Relaxed crystal structures

Zr5Tl3 (I4/mcm), relaxed in r2SCAN:
{"group": "I4/mcm", "cell": {"a": 11.404, "c": 5.666}, "sites": [["Zr", "4b", 0, 0.5, 0.25], ["Zr", "16k", 0.0778, 0.2261, 0], ["Tl", "4a", 0, 0, 0.25], ["Tl", "8h", 0.1651, 0.6651, 0]]}

LuZr4Tl3 (I4/mcm), relaxed in r2SCAN:
{"group": "I4/mcm", "cell": {"a": 11.392, "c": 5.826}, "sites": [["Lu", "4b", 0, 0.5, 0.25], ["Zr", "16k", 0.0789, 0.2243, 0], ["Tl", "4a", 0, 0, 0.25], ["Tl", "8h", 0.165, 0.665, 0]]}

Sc4ZrTl3 (I4/mcm), relaxed in r2SCAN:
{"group": "I4/mcm", "cell": {"a": 11.449, "c": 5.678}, "sites": [["Zr", "4b", 0, 0.5, 0.25], ["Sc", "16k", 0.0798, 0.2221, 0], ["Tl", "4a", 0, 0, 0.25], ["Tl", "8h", 0.1648, 0.6648, 0]]}

ZrTl (I4/mcm), relaxed in r2SCAN:
{"group": "I4/mcm", "cell": {"a": 11.419, "c": 5.724}, "sites": [["Tl", "4b", 0, 0.5, 0.25], ["Zr", "16k", 0.0743, 0.2221, 0], ["Tl", "4a", 0, 0, 0.25], ["Tl", "8h", 0.1725, 0.6725, 0]]}

Lu4HfTl3 (I4/mcm), relaxed in r2SCAN:
{"group": "I4/mcm", "cell": {"a": 11.707, "c": 5.895}, "sites": [["Hf", "4b", 0, 0.5, 0.25], ["Lu", "16k", 0.081, 0.2224, 0], ["Tl", "4a", 0, 0, 0.25], ["Tl", "8h", 0.1604, 0.6604, 0]]}

Lu4NbTl3 (I4/mcm), relaxed in r2SCAN:
{"group": "I4/mcm", "cell": {"a": 11.635, "c": 5.765}, "sites": [["Nb", "4b", 0, 0.5, 0.25], ["Lu", "16k", 0.0796, 0.2258, 0], ["Tl", "4a", 0, 0, 0.25], ["Tl", "8h", 0.1598, 0.6598, 0]]}

Lu4ZrTl3 (I4/mcm), relaxed in r2SCAN:
{"group": "I4/mcm", "cell": {"a": 11.795, "c": 5.829}, "sites": [["Zr", "4b", 0, 0.5, 0.25], ["Lu", "16k", 0.0811, 0.2216, 0], ["Tl", "4a", 0, 0, 0.25], ["Tl", "8h", 0.1617, 0.6617, 0]]}

Zr2Tl (I4/mcm), relaxed in r2SCAN:
{"group": "I4/mcm", "cell": {"a": 6.964, "c": 5.768}, "sites": [["Tl", "4a", 0, 0, 0.25], ["Zr", "8h", 0.1478, 0.6478, 0]]}
